Relaxed structures from a DFT study of CHC adsorbed on Ir(111)

They can include metastable forms and reference structures, such as a clean host or a free molecule. Learned potentials proposed many of the starting structures, and made any amorphous part.

A slab (C2HIr96), relaxed in rev-vdW-DF2 with the first 64 atoms held:
99
Lattice="10.9144 0 0 -5.4572 9.4522 0 0 0 27.5" pbc="T T F"
Ir 1.364 0.788 6
Ir 4.093 0.788 6
Ir 6.822 0.788 6
Ir 9.55 0.788 6
Ir 0 3.151 6
Ir 2.729 3.151 6
Ir 5.457 3.151 6
Ir 8.186 3.151 6
Ir -1.364 5.514 6
Ir 1.364 5.514 6
Ir 4.093 5.514 6
Ir 6.822 5.514 6
Ir -2.729 7.877 6
Ir 0 7.877 6
Ir 2.729 7.877 6
Ir 5.457 7.877 6
Ir 0 0 8.228
Ir 2.729 0 8.228
Ir 5.457 0 8.228
Ir 8.186 0 8.228
Ir -1.364 2.363 8.228
Ir 1.364 2.363 8.228
Ir 4.093 2.363 8.228
Ir 6.822 2.363 8.228
Ir -2.729 4.726 8.228
Ir 0 4.726 8.228
Ir 2.729 4.726 8.228
Ir 5.457 4.726 8.228
Ir -4.093 7.089 8.228
Ir -1.364 7.089 8.228
Ir 1.364 7.089 8.228
Ir 4.093 7.089 8.228
Ir 0 1.575 10.456
Ir 2.729 1.575 10.456
Ir 5.457 1.575 10.456
Ir 8.186 1.575 10.456
Ir -1.364 3.938 10.456
Ir 1.364 3.938 10.456
Ir 4.093 3.938 10.456
Ir 6.822 3.938 10.456
Ir -2.729 6.301 10.456
Ir 0 6.301 10.456
Ir 2.729 6.301 10.456
Ir 5.457 6.301 10.456
Ir -4.093 8.665 10.456
Ir -1.364 8.665 10.456
Ir 1.364 8.665 10.456
Ir 4.093 8.665 10.456
Ir 1.364 0.788 12.684
Ir 4.093 0.788 12.684
Ir 6.822 0.788 12.684
Ir 9.55 0.788 12.684
Ir 0 3.151 12.684
Ir 2.729 3.151 12.684
Ir 5.457 3.151 12.684
Ir 8.186 3.151 12.684
Ir -1.364 5.514 12.684
Ir 1.364 5.514 12.684
Ir 4.093 5.514 12.684
Ir 6.822 5.514 12.684
Ir -2.729 7.877 12.684
Ir 0 7.877 12.684
Ir 2.729 7.877 12.684
Ir 5.457 7.877 12.684
Ir 4.104 2.35 14.911
Ir 6.819 2.345 14.918
Ir 1.377 2.35 14.895
Ir 9.543 2.35 14.893
Ir 0.003 4.731 14.899
Ir 2.733 4.721 14.905
Ir 5.463 4.717 14.892
Ir 8.186 4.721 14.899
Ir -4.085 7.084 14.894
Ir -1.354 7.095 14.912
Ir 1.37 7.095 14.906
Ir 4.098 7.083 14.893
Ir -2.712 9.441 14.911
Ir 2.72 9.435 14.91
Ir 5.459 9.445 14.906
Ir 0.003 9.45 14.885
Ir 0.009 1.565 17.078
Ir 2.698 1.58 17.077
Ir 8.234 1.575 17.077
Ir -1.354 3.921 17.078
Ir 1.372 3.919 17.079
Ir 4.102 3.944 17.08
Ir 6.84 3.94 17.08
Ir 0.017 6.229 17.08
Ir -2.732 6.274 17.082
Ir 2.763 6.269 17.085
Ir 5.472 6.29 17.081
Ir -4.086 8.644 17.08
Ir 4.113 8.645 17.085
Ir 5.465 1.655 17.177
Ir -1.399 8.617 17.184
Ir 1.429 8.601 17.193
C 5.47 0.244 18.456
C 0.017 8.378 18.806
H 0.008 7.812 19.733

A slab (C2HIr96), relaxed in rev-vdW-DF2 with the first 64 atoms held:
99
Lattice="10.9144 0 0 -5.4572 9.4522 0 0 0 27.5" pbc="T T F"
Ir 1.364 0.788 6
Ir 4.093 0.788 6
Ir 6.822 0.788 6
Ir 9.55 0.788 6
Ir 0 3.151 6
Ir 2.729 3.151 6
Ir 5.457 3.151 6
Ir 8.186 3.151 6
Ir -1.364 5.514 6
Ir 1.364 5.514 6
Ir 4.093 5.514 6
Ir 6.822 5.514 6
Ir -2.729 7.877 6
Ir 0 7.877 6
Ir 2.729 7.877 6
Ir 5.457 7.877 6
Ir 0 0 8.228
Ir 2.729 0 8.228
Ir 5.457 0 8.228
Ir 8.186 0 8.228
Ir -1.364 2.363 8.228
Ir 1.364 2.363 8.228
Ir 4.093 2.363 8.228
Ir 6.822 2.363 8.228
Ir -2.729 4.726 8.228
Ir 0 4.726 8.228
Ir 2.729 4.726 8.228
Ir 5.457 4.726 8.228
Ir -4.093 7.089 8.228
Ir -1.364 7.089 8.228
Ir 1.364 7.089 8.228
Ir 4.093 7.089 8.228
Ir 0 1.575 10.456
Ir 2.729 1.575 10.456
Ir 5.457 1.575 10.456
Ir 8.186 1.575 10.456
Ir -1.364 3.938 10.456
Ir 1.364 3.938 10.456
Ir 4.093 3.938 10.456
Ir 6.822 3.938 10.456
Ir -2.729 6.301 10.456
Ir 0 6.301 10.456
Ir 2.729 6.301 10.456
Ir 5.457 6.301 10.456
Ir -4.093 8.665 10.456
Ir -1.364 8.665 10.456
Ir 1.364 8.665 10.456
Ir 4.093 8.665 10.456
Ir 1.364 0.788 12.684
Ir 4.093 0.788 12.684
Ir 6.822 0.788 12.684
Ir 9.55 0.788 12.684
Ir 0 3.151 12.684
Ir 2.729 3.151 12.684
Ir 5.457 3.151 12.684
Ir 8.186 3.151 12.684
Ir -1.364 5.514 12.684
Ir 1.364 5.514 12.684
Ir 4.093 5.514 12.684
Ir 6.822 5.514 12.684
Ir -2.729 7.877 12.684
Ir 0 7.877 12.684
Ir 2.729 7.877 12.684
Ir 5.457 7.877 12.684
Ir 1.363 2.358 14.891
Ir 4.098 2.361 14.896
Ir 6.824 2.379 14.919
Ir 9.545 2.362 14.9
Ir -0.005 4.723 14.898
Ir 2.731 4.724 14.894
Ir 5.467 4.729 14.898
Ir 8.182 4.729 14.907
Ir -1.375 7.076 14.91
Ir 1.364 7.088 14.897
Ir 4.104 7.076 14.916
Ir 6.825 7.073 14.909
Ir -2.731 9.44 14.898
Ir 0 9.448 14.894
Ir 2.727 9.449 14.901
Ir 5.457 9.44 14.9
Ir 5.457 1.55 17.077
Ir 0.002 1.56 17.08
Ir 2.734 1.556 17.078
Ir 8.188 1.565 17.081
Ir -1.318 3.895 17.085
Ir 1.363 3.925 17.078
Ir 4.036 3.897 17.074
Ir 0.021 6.298 17.075
Ir 2.71 6.294 17.078
Ir -4.099 8.7 17.081
Ir -1.35 8.661 17.073
Ir 1.367 8.659 17.078
Ir 4.097 8.653 17.081
Ir 6.793 3.868 17.205
Ir -2.62 6.34 17.183
Ir 5.381 6.295 17.218
C 7.084 5.658 18.477
C 5.954 5.002 18.831
H 5.45 4.707 19.747

A slab (C2HIr96), relaxed in rev-vdW-DF2 with the first 64 atoms held:
99
Lattice="10.9144 0 0 -5.4572 9.4522 0 0 0 27.5" pbc="T T F"
Ir 1.364 0.788 6
Ir 4.093 0.788 6
Ir 6.822 0.788 6
Ir 9.55 0.788 6
Ir 0 3.151 6
Ir 2.729 3.151 6
Ir 5.457 3.151 6
Ir 8.186 3.151 6
Ir -1.364 5.514 6
Ir 1.364 5.514 6
Ir 4.093 5.514 6
Ir 6.822 5.514 6
Ir -2.729 7.877 6
Ir 0 7.877 6
Ir 2.729 7.877 6
Ir 5.457 7.877 6
Ir 0 0 8.228
Ir 2.729 0 8.228
Ir 5.457 0 8.228
Ir 8.186 0 8.228
Ir -1.364 2.363 8.228
Ir 1.364 2.363 8.228
Ir 4.093 2.363 8.228
Ir 6.822 2.363 8.228
Ir -2.729 4.726 8.228
Ir 0 4.726 8.228
Ir 2.729 4.726 8.228
Ir 5.457 4.726 8.228
Ir -4.093 7.089 8.228
Ir -1.364 7.089 8.228
Ir 1.364 7.089 8.228
Ir 4.093 7.089 8.228
Ir 0 1.575 10.456
Ir 2.729 1.575 10.456
Ir 5.457 1.575 10.456
Ir 8.186 1.575 10.456
Ir -1.364 3.938 10.456
Ir 1.364 3.938 10.456
Ir 4.093 3.938 10.456
Ir 6.822 3.938 10.456
Ir -2.729 6.301 10.456
Ir 0 6.301 10.456
Ir 2.729 6.301 10.456
Ir 5.457 6.301 10.456
Ir -4.093 8.665 10.456
Ir -1.364 8.665 10.456
Ir 1.364 8.665 10.456
Ir 4.093 8.665 10.456
Ir 1.364 0.788 12.684
Ir 4.093 0.788 12.684
Ir 6.822 0.788 12.684
Ir 9.55 0.788 12.684
Ir 0 3.151 12.684
Ir 2.729 3.151 12.684
Ir 5.457 3.151 12.684
Ir 8.186 3.151 12.684
Ir -1.364 5.514 12.684
Ir 1.364 5.514 12.684
Ir 4.093 5.514 12.684
Ir 6.822 5.514 12.684
Ir -2.729 7.877 12.684
Ir 0 7.877 12.684
Ir 2.729 7.877 12.684
Ir 5.457 7.877 12.684
Ir 2.732 0.005 14.898
Ir -1.357 2.358 14.894
Ir 1.375 2.369 14.912
Ir 4.099 2.369 14.907
Ir 6.826 2.357 14.893
Ir 0.015 4.715 14.91
Ir 2.731 4.724 14.886
Ir 5.449 4.71 14.91
Ir 8.187 4.719 14.905
Ir -1.352 7.077 14.895
Ir 1.374 7.076 14.911
Ir 4.09 7.071 14.918
Ir 6.815 7.077 14.893
Ir 0.004 9.447 14.905
Ir 2.734 9.443 14.892
Ir 5.457 9.448 14.899
Ir -0.004 1.548 17.083
Ir 2.745 1.504 17.08
Ir 5.492 1.542 17.085
Ir 8.201 1.563 17.08
Ir -1.358 3.918 17.08
Ir 6.842 3.919 17.084
Ir -2.72 6.292 17.078
Ir -0.031 6.306 17.077
Ir 5.506 6.302 17.077
Ir -4.082 8.647 17.078
Ir -1.357 8.646 17.079
Ir 1.373 8.669 17.08
Ir 4.111 8.666 17.08
Ir 1.329 3.891 17.184
Ir 4.159 3.875 17.192
Ir 2.736 6.38 17.176
C 2.744 4.967 18.455
C 2.746 3.648 18.802
H 2.739 3.081 19.73

A slab (C2HIr96), relaxed in rev-vdW-DF2 with the first 64 atoms held:
99
Lattice="10.9144 0 0 -5.4572 9.4522 0 0 0 27.5" pbc="T T F"
Ir 1.364 0.788 6
Ir 4.093 0.788 6
Ir 6.822 0.788 6
Ir 9.55 0.788 6
Ir 0 3.151 6
Ir 2.729 3.151 6
Ir 5.457 3.151 6
Ir 8.186 3.151 6
Ir -1.364 5.514 6
Ir 1.364 5.514 6
Ir 4.093 5.514 6
Ir 6.822 5.514 6
Ir -2.729 7.877 6
Ir 0 7.877 6
Ir 2.729 7.877 6
Ir 5.457 7.877 6
Ir 0 0 8.228
Ir 2.729 0 8.228
Ir 5.457 0 8.228
Ir 8.186 0 8.228
Ir -1.364 2.363 8.228
Ir 1.364 2.363 8.228
Ir 4.093 2.363 8.228
Ir 6.822 2.363 8.228
Ir -2.729 4.726 8.228
Ir 0 4.726 8.228
Ir 2.729 4.726 8.228
Ir 5.457 4.726 8.228
Ir -4.093 7.089 8.228
Ir -1.364 7.089 8.228
Ir 1.364 7.089 8.228
Ir 4.093 7.089 8.228
Ir 0 1.575 10.456
Ir 2.729 1.575 10.456
Ir 5.457 1.575 10.456
Ir 8.186 1.575 10.456
Ir -1.364 3.938 10.456
Ir 1.364 3.938 10.456
Ir 4.093 3.938 10.456
Ir 6.822 3.938 10.456
Ir -2.729 6.301 10.456
Ir 0 6.301 10.456
Ir 2.729 6.301 10.456
Ir 5.457 6.301 10.456
Ir -4.093 8.665 10.456
Ir -1.364 8.665 10.456
Ir 1.364 8.665 10.456
Ir 4.093 8.665 10.456
Ir 1.364 0.788 12.684
Ir 4.093 0.788 12.684
Ir 6.822 0.788 12.684
Ir 9.55 0.788 12.684
Ir 0 3.151 12.684
Ir 2.729 3.151 12.684
Ir 5.457 3.151 12.684
Ir 8.186 3.151 12.684
Ir -1.364 5.514 12.684
Ir 1.364 5.514 12.684
Ir 4.093 5.514 12.684
Ir 6.822 5.514 12.684
Ir -2.729 7.877 12.684
Ir 0 7.877 12.684
Ir 2.729 7.877 12.684
Ir 5.457 7.877 12.684
Ir -1.361 2.365 14.899
Ir 1.372 2.375 14.893
Ir 4.1 2.365 14.906
Ir 6.829 2.358 14.894
Ir -2.718 4.725 14.891
Ir 0.014 4.737 14.917
Ir 2.739 4.742 14.91
Ir 5.464 4.725 14.893
Ir -4.087 7.088 14.905
Ir -1.347 7.087 14.911
Ir 1.367 7.087 14.886
Ir 4.09 7.081 14.907
Ir -2.712 9.447 14.895
Ir 0.018 9.444 14.911
Ir 2.728 9.44 14.913
Ir 5.455 9.447 14.898
Ir 0.021 1.574 17.078
Ir 2.742 1.572 17.078
Ir 5.479 1.579 17.08
Ir 8.207 1.591 17.082
Ir -1.357 3.921 17.08
Ir 1.388 3.895 17.077
Ir 4.12 3.93 17.085
Ir 6.839 3.931 17.081
Ir -2.729 6.291 17.08
Ir 5.502 6.288 17.085
Ir -4.073 8.667 17.079
Ir -1.384 8.688 17.077
Ir 4.164 8.686 17.078
Ir -0.068 6.254 17.176
Ir 2.815 6.276 17.194
Ir 1.39 8.717 17.186
C 1.157 6.947 18.457
C 2.296 7.608 18.809
H 2.782 7.891 19.74

A slab (C2HIr96), relaxed in rev-vdW-DF2 with the first 64 atoms held:
99
Lattice="10.9144 0 0 -5.4572 9.4522 0 0 0 27.5" pbc="T T F"
Ir 1.364 0.788 6
Ir 4.093 0.788 6
Ir 6.822 0.788 6
Ir 9.55 0.788 6
Ir 0 3.151 6
Ir 2.729 3.151 6
Ir 5.457 3.151 6
Ir 8.186 3.151 6
Ir -1.364 5.514 6
Ir 1.364 5.514 6
Ir 4.093 5.514 6
Ir 6.822 5.514 6
Ir -2.729 7.877 6
Ir 0 7.877 6
Ir 2.729 7.877 6
Ir 5.457 7.877 6
Ir 0 0 8.228
Ir 2.729 0 8.228
Ir 5.457 0 8.228
Ir 8.186 0 8.228
Ir -1.364 2.363 8.228
Ir 1.364 2.363 8.228
Ir 4.093 2.363 8.228
Ir 6.822 2.363 8.228
Ir -2.729 4.726 8.228
Ir 0 4.726 8.228
Ir 2.729 4.726 8.228
Ir 5.457 4.726 8.228
Ir -4.093 7.089 8.228
Ir -1.364 7.089 8.228
Ir 1.364 7.089 8.228
Ir 4.093 7.089 8.228
Ir 0 1.575 10.456
Ir 2.729 1.575 10.456
Ir 5.457 1.575 10.456
Ir 8.186 1.575 10.456
Ir -1.364 3.938 10.456
Ir 1.364 3.938 10.456
Ir 4.093 3.938 10.456
Ir 6.822 3.938 10.456
Ir -2.729 6.301 10.456
Ir 0 6.301 10.456
Ir 2.729 6.301 10.456
Ir 5.457 6.301 10.456
Ir -4.093 8.665 10.456
Ir -1.364 8.665 10.456
Ir 1.364 8.665 10.456
Ir 4.093 8.665 10.456
Ir 1.364 0.788 12.684
Ir 4.093 0.788 12.684
Ir 6.822 0.788 12.684
Ir 9.55 0.788 12.684
Ir 0 3.151 12.684
Ir 2.729 3.151 12.684
Ir 5.457 3.151 12.684
Ir 8.186 3.151 12.684
Ir -1.364 5.514 12.684
Ir 1.364 5.514 12.684
Ir 4.093 5.514 12.684
Ir 6.822 5.514 12.684
Ir -2.729 7.877 12.684
Ir 0 7.877 12.684
Ir 2.729 7.877 12.684
Ir 5.457 7.877 12.684
Ir 0.01 0.006 14.9
Ir 2.744 0.005 14.908
Ir 5.453 0.002 14.907
Ir 8.184 0.005 14.9
Ir -1.363 2.366 14.901
Ir 1.381 2.36 14.916
Ir 4.096 2.353 14.897
Ir 6.809 2.353 14.919
Ir -2.725 4.728 14.894
Ir 0.001 4.727 14.897
Ir 2.732 4.726 14.894
Ir 5.462 4.723 14.896
Ir -4.084 7.097 14.898
Ir -1.359 7.105 14.91
Ir 1.365 7.095 14.899
Ir 4.096 7.093 14.891
Ir 0.012 1.578 17.081
Ir 8.196 1.579 17.081
Ir -1.358 3.939 17.078
Ir 1.361 3.958 17.078
Ir 4.1 4.009 17.074
Ir 6.844 3.951 17.078
Ir -2.719 6.291 17.073
Ir 0.014 6.285 17.075
Ir 2.74 6.309 17.078
Ir 5.477 6.307 17.078
Ir 1.425 8.646 17.085
Ir -4.127 8.652 17.081
Ir 4.107 8.67 17.08
Ir 2.696 1.645 17.218
Ir 5.504 1.635 17.205
Ir -1.342 8.551 17.182
C 4.099 0.489 18.477
C 4.102 1.795 18.831
H 4.106 2.379 19.747
